Relaxed point defects in Dy9Y6H4F11O15 (Cm)

Each is one defect in a periodic cell, named by the atoms that it adds and removes. Nearby atoms may have rearranged, and its site needn't be the most stable one. Unless it was free, the lattice is the bulk crystal's, which may come from another functional.

Ca in place of one Dy atom (CaDy26F33H12O45Y18, charge -1), relaxed in r2SCAN:
135
Lattice="-9.8099 -5.6638 -0.0001 -9.8099 5.6638 -0.0001 2.1802 0 -15.642" pbc="T T T"
Ca -1.107 -1.882 -15.619
H -15.27 -0.004 -14.685
H -8.721 -0.022 -14.669
H -2.221 0.047 -14.674
F -8.722 -3.752 -14.607
F -12.012 -1.889 -14.627
F -5.491 -1.888 -14.607
F -12.02 1.858 -14.628
F -5.46 1.894 -14.627
F -8.701 3.772 -14.628
F -10.918 -3.789 -13.283
F -14.198 -1.864 -13.288
F -7.661 -1.858 -13.27
F -17.425 0.01 -13.287
F -10.879 -0.007 -13.286
F -4.361 -0.003 -13.283
F -14.207 1.869 -13.287
F -7.655 1.853 -13.286
F -10.928 3.797 -13.232
Dy -8.735 -3.773 -12.206
Dy -12.004 -1.888 -12.213
Dy -5.469 -1.888 -12.206
Dy -15.275 0 -12.224
Dy -8.734 -0.002 -12.214
Dy -2.193 -0.005 -12.233
Dy -12.001 1.896 -12.225
Dy -5.467 1.887 -12.213
Dy -8.745 3.776 -12.225
O -6.559 -3.769 -11.662
O -9.83 -1.893 -11.659
O -3.298 -1.893 -11.665
O -13.086 0.002 -11.672
O -6.547 0.002 -11.659
O -0.003 0.009 -11.665
O -9.825 1.888 -11.665
O -3.289 1.895 -11.671
O -6.561 3.77 -11.673
O -12.006 -1.888 -9.957
O -15.274 -0.001 -9.972
O -8.734 -0.002 -9.962
O -2.194 -0.001 -9.973
O -12.004 1.89 -9.962
O -5.465 1.889 -9.957
O -8.737 3.776 -9.962
O -8.734 -3.774 -9.949
O -5.467 -1.888 -9.948
Dy -6.554 -3.775 -9.374
Dy -9.826 -1.888 -9.371
Dy -3.284 -1.888 -9.379
Dy -13.092 0.003 -9.383
Dy -6.553 0.001 -9.372
Dy -0.015 0 -9.38
Dy -9.826 1.89 -9.38
Dy -3.284 1.888 -9.381
Dy -6.557 3.776 -9.384
F -10.919 -3.78 -8.358
F -14.186 -1.884 -8.361
F -7.647 -1.885 -8.351
F -17.451 -0.002 -8.359
F -10.914 0.001 -8.358
F -4.37 0.002 -8.357
F -14.185 1.882 -8.358
F -7.647 1.886 -8.359
F -10.916 3.778 -8.358
F -6.556 -3.774 -6.992
F -9.828 -1.89 -6.988
F -3.286 -1.89 -6.994
F -13.091 -0.001 -6.994
F -6.554 -0.001 -6.991
F -0.014 0.002 -6.993
F -9.827 1.887 -6.993
F -3.284 1.89 -6.993
F -6.556 3.773 -6.999
Y -10.917 -3.78 -5.884
Y -14.186 -1.889 -5.897
Y -7.642 -1.889 -5.883
Y -17.456 -0.002 -5.895
Y -10.918 0.001 -5.884
Y -4.374 -0.003 -5.886
Y -14.184 1.887 -5.886
Y -7.645 1.887 -5.895
Y -10.917 3.775 -5.887
O -8.735 -3.777 -5.37
O -12.006 -1.889 -5.369
O -5.463 -1.889 -5.369
O -15.276 -0.002 -5.38
O -8.735 0 -5.371
O -2.196 -0.003 -5.37
O -12.006 1.889 -5.369
O -5.465 1.888 -5.378
O -8.734 3.775 -5.378
O -10.913 -3.777 -3.612
O -14.189 -1.888 -3.626
O -7.646 -1.888 -3.611
O -17.454 -0.004 -3.625
O -10.915 -0.003 -3.612
O -4.38 0.008 -3.615
O -14.189 1.877 -3.617
O -7.642 1.89 -3.626
O -10.903 3.776 -3.617
Y -8.732 -3.78 -3.037
Y -12.01 -1.891 -3.038
Y -5.452 -1.89 -3.011
Y -15.276 -0.001 -3.04
Y -8.733 0.004 -3.038
Y -2.201 -0.011 -3.011
Y -12.009 1.897 -3.015
Y -5.464 1.888 -3.038
Y -8.733 3.774 -3.039
H -6.561 -3.798 -2.184
H -9.822 -1.89 -2.175
H -3.281 -1.894 -2.219
H -13.115 -0.02 -2.185
H -6.566 0.027 -2.186
H 0.007 -0.005 -2.188
H -9.796 1.897 -2.184
H -3.302 1.908 -2.185
H -6.552 3.771 -2.184
O -8.733 -3.779 -0.654
O -11.994 -1.88 -0.653
O -5.573 -1.884 -0.684
O -15.288 -0.006 -0.663
O -8.745 -0.005 -0.653
O -2.142 0.096 -0.684
O -11.941 1.776 -0.684
O -5.464 1.885 -0.664
O -8.723 3.785 -0.662
Dy -6.556 -3.776 -0.027
Dy -9.832 -1.872 -0.016
Dy -13.072 0.009 -0.023
Dy -6.531 -0.011 -0.024
Dy -0.014 0.002 -0.025
Dy -9.843 1.873 -0.025
Dy -3.286 1.863 -0.025
Dy -6.563 3.792 -0.024

Ca in place of one Dy atom (CaDy26F33H12O45Y18, charge +1), loosely relaxed in r2SCAN:
135
Lattice="-9.8099 -5.6638 -0.0001 -9.8099 5.6638 -0.0001 2.1802 0 -15.642" pbc="T T T"
Dy -10.97 -3.727 -15.639
Dy -17.213 -0.03 -15.579
Ca -10.95 3.631 -15.41
F -8.824 -4.034 -14.848
F -12.015 -1.914 -14.656
H -15.231 -0.021 -14.745
H -8.705 0.002 -14.703
F -5.446 1.87 -14.652
F -8.731 3.901 -14.718
F -5.443 -1.889 -14.645
H -2.239 0.058 -14.6
F -12.03 1.806 -14.59
F -7.71 -1.982 -13.368
F -10.878 -3.764 -13.296
F -14.199 -1.852 -13.313
F -17.364 0.015 -13.286
F -10.871 -0.043 -13.306
F -4.364 -0.018 -13.284
F -14.224 1.829 -13.309
F -7.678 1.905 -13.335
F -10.91 3.757 -13.173
Dy -8.728 -3.794 -12.179
Dy -11.997 -1.899 -12.193
Dy -5.462 -1.91 -12.209
Dy -15.257 -0.012 -12.171
Dy -8.74 -0.016 -12.214
Dy -2.195 -0.014 -12.213
Dy -11.999 1.868 -12.18
Dy -5.461 1.873 -12.222
Dy -8.731 3.76 -12.194
O -6.549 -3.779 -11.65
O -9.816 -1.903 -11.656
O -3.3 -1.915 -11.669
O -13.075 -0.014 -11.654
O -6.565 -0.022 -11.707
O 0.004 -0.005 -11.672
O -9.814 1.862 -11.663
O -3.284 1.888 -11.685
O -6.548 3.756 -11.662
O -8.729 -3.792 -9.954
O -12 -1.902 -9.951
O -5.462 -1.89 -9.957
O -15.263 -0.011 -9.953
O -8.725 -0.012 -9.96
O -2.192 -0.012 -9.967
O -5.46 1.861 -9.972
O -8.733 3.762 -9.962
O -11.997 1.876 -9.943
Dy -6.545 -3.784 -9.368
Dy -9.816 -1.896 -9.388
Dy -3.282 -1.896 -9.381
Dy -13.086 -0.013 -9.36
Dy -6.551 -0.012 -9.391
Dy -0.012 -0.016 -9.378
Dy -9.814 1.874 -9.377
Dy -3.284 1.874 -9.385
Dy -6.546 3.758 -9.378
F -10.907 -3.789 -8.361
F -14.194 -1.902 -8.356
F -7.641 -1.902 -8.352
F -17.44 -0.024 -8.35
F -7.632 1.888 -8.35
F -10.907 -0.014 -8.347
F -4.362 -0.017 -8.34
F -14.178 1.884 -8.346
F -10.915 3.768 -8.345
F -6.539 -3.792 -6.988
F -9.815 -1.895 -7.001
F -3.282 -1.908 -6.971
F -13.105 -0.008 -6.985
F -6.546 -0.004 -7.004
F 0.006 -0.014 -6.995
F -9.813 1.882 -6.994
F -3.287 1.891 -7.001
F -6.543 3.767 -6.95
Y -10.889 -3.756 -5.968
Y -14.179 -1.892 -5.901
Y -7.645 -1.9 -5.937
Y -17.451 -0.009 -5.895
Y -10.903 -0.015 -5.928
Y -4.374 -0.024 -5.921
Y -14.172 1.891 -5.888
Y -7.637 1.877 -5.907
Y -10.913 3.75 -5.925
O -8.715 -3.788 -5.388
O -12.002 -1.89 -5.388
O -5.478 -1.891 -5.373
O -8.722 -0.006 -5.384
O -2.179 0.011 -5.422
O -5.44 1.845 -5.35
O -11.986 1.862 -5.373
O -8.755 3.762 -5.351
O -15.264 0.025 -5.329
O -10.875 -3.747 -3.685
O -14.178 -1.893 -3.628
O -7.672 -1.906 -3.637
O -17.477 -0.015 -3.587
O -10.882 -0.031 -3.633
O -7.637 1.886 -3.621
O -10.984 3.772 -3.576
O -4.314 -0.083 -3.534
O -14.123 1.966 -3.54
Y -2.11 0.085 -3.192
Y -8.731 -3.776 -3.056
Y -11.996 -1.894 -3.066
Y -5.565 -1.899 -3.066
Y -8.717 -0.01 -3.056
Y -11.941 1.79 -3.06
Y -5.454 1.881 -3.057
Y -8.737 3.751 -3.051
Y -15.26 0 -3.035
H -6.564 -3.776 -2.208
H -9.822 -1.915 -2.183
H -13.087 -0.032 -2.206
H -6.569 0.003 -2.192
H -9.798 1.878 -2.199
H -3.254 1.949 -2.201
H -6.537 3.767 -2.192
H -0.12 0.037 -2.067
H -3.698 -0.205 -1.347
O -2.785 -0.158 -0.971
O -5.462 -1.887 -0.733
O -15.27 -0.013 -0.669
O -8.749 -0.016 -0.667
O -11.968 1.821 -0.715
O -5.451 1.852 -0.685
O -8.678 3.759 -0.677
O -8.666 -3.795 -0.645
O -11.985 -1.878 -0.636
Dy -9.812 -1.884 -0.039
Dy -13.058 0.001 -0.028
Dy -6.528 -0.033 -0.012
Dy -16.313 1.897 -0.034
Dy -9.835 1.861 -0.03
Dy -6.527 3.759 -0.034

Ca in place of one Dy atom (CaDy26F33H12O45Y18, atomic moments summing to 0.7 μB), loosely relaxed in r2SCAN:
135
Lattice="-9.8099 -5.6638 -0.0001 -9.8099 5.6638 -0.0001 2.1802 0 -15.642" pbc="T T T"
Ca -1.107 -1.882 -15.521
H -15.268 -0.006 -14.71
H -8.738 0.009 -14.709
H -2.218 0.043 -14.671
F -8.735 -3.775 -14.636
F -12.014 -1.889 -14.643
F -5.465 -1.888 -14.637
F -12.022 1.86 -14.624
F -5.46 1.896 -14.643
F -8.702 3.774 -14.622
F -10.921 -3.791 -13.295
F -14.202 -1.86 -13.299
F -7.662 -1.855 -13.301
F -17.42 0.011 -13.297
F -10.875 -0.009 -13.297
F -4.359 -0.002 -13.294
F -7.655 1.849 -13.298
F -14.212 1.865 -13.298
F -10.928 3.797 -13.216
Dy -8.734 -3.775 -12.207
Dy -12.006 -1.888 -12.213
Dy -5.469 -1.888 -12.206
Dy -15.276 0.002 -12.218
Dy -8.734 -0.001 -12.21
Dy -2.195 0 -12.218
Dy -12.004 1.891 -12.212
Dy -5.467 1.886 -12.212
Dy -8.74 3.775 -12.212
O -6.561 -3.766 -11.664
O -9.828 -1.894 -11.664
O -3.3 -1.894 -11.663
O -13.087 0.001 -11.671
O -6.547 0 -11.662
O -0.001 0.01 -11.664
O -9.824 1.887 -11.663
O -3.291 1.898 -11.671
O -6.559 3.769 -11.666
O -12.008 -1.888 -9.956
O -15.274 0.002 -9.968
O -8.733 0 -9.961
O -2.195 0 -9.966
O -12.005 1.889 -9.954
O -5.464 1.887 -9.955
O -8.738 3.776 -9.953
O -8.733 -3.776 -9.948
O -5.468 -1.888 -9.949
Dy -6.554 -3.775 -9.374
Dy -9.826 -1.888 -9.384
Dy -3.286 -1.887 -9.381
Dy -13.095 0.002 -9.38
Dy -6.552 0.002 -9.373
Dy -0.013 0 -9.377
Dy -9.824 1.891 -9.376
Dy -3.287 1.89 -9.379
Dy -6.555 3.776 -9.379
F -10.918 -3.778 -8.351
F -10.913 -0.001 -8.351
F -14.196 -1.884 -8.347
F -7.647 -1.885 -8.345
F -17.446 -0.01 -8.343
F -4.368 -0.005 -8.34
F -14.183 1.888 -8.34
F -7.642 1.894 -8.344
F -10.923 3.778 -8.34
F -6.553 -3.78 -6.985
F -9.828 -1.89 -6.991
F -3.286 -1.89 -6.97
F -13.098 -0.002 -6.986
F -6.55 0.006 -6.983
F -0.011 -0.004 -6.985
F -9.823 1.892 -6.984
F -3.292 1.89 -6.986
F -6.554 3.773 -6.95
Y -10.911 -3.77 -5.917
Y -14.184 -1.889 -5.887
Y -7.654 -1.889 -5.916
Y -17.455 -0.001 -5.886
Y -10.91 -0.011 -5.918
Y -4.369 -0.014 -5.889
Y -14.178 1.899 -5.891
Y -7.644 1.887 -5.886
Y -10.929 3.775 -5.891
O -8.732 -3.781 -5.374
O -12.009 -1.89 -5.373
O -5.48 -1.89 -5.368
O -8.732 0.004 -5.375
O -2.188 0.012 -5.368
O -11.997 1.873 -5.367
O -15.259 0.027 -5.344
O -5.448 1.861 -5.341
O -8.765 3.776 -5.344
O -10.896 -3.753 -3.629
O -14.189 -1.884 -3.612
O -7.676 -1.884 -3.629
O -4.348 -0.058 -3.557
O -17.455 -0.008 -3.611
O -10.901 -0.032 -3.631
O -14.149 1.94 -3.556
O -7.638 1.891 -3.612
O -10.975 3.778 -3.56
Y -8.729 -3.777 -3.039
Y -12.008 -1.895 -3.04
Y -5.561 -1.894 -3.04
Y -15.277 0.002 -3.026
Y -8.735 0.005 -3.039
Y -2.151 0.084 -3.042
Y -11.95 1.803 -3.047
Y -5.459 1.888 -3.026
Y -8.736 3.77 -3.028
H -3.28 -1.902 -2.287
H -6.573 -3.787 -2.198
H -9.823 -1.891 -2.173
H -13.094 -0.022 -2.203
H -6.576 0.012 -2.203
H 0.003 0.01 -2.205
H -9.805 1.878 -2.199
H -3.283 1.911 -2.197
H -6.551 3.776 -2.183
O -8.731 -3.786 -0.66
O -12 -1.877 -0.659
O -5.518 -1.881 -0.722
O -15.284 -0.001 -0.67
O -8.745 0.001 -0.659
O -2.172 0.048 -0.721
O -11.97 1.828 -0.719
O -5.459 1.877 -0.672
O -8.729 3.786 -0.672
Dy -6.55 -3.776 -0.026
Dy -9.831 -1.875 -0.025
Dy -13.076 0.014 -0.023
Dy -6.528 -0.011 -0.022
Dy -0.016 -0.004 -0.023
Dy -9.844 1.879 -0.026
Dy -3.288 1.859 -0.025
Dy -6.563 3.791 -0.02
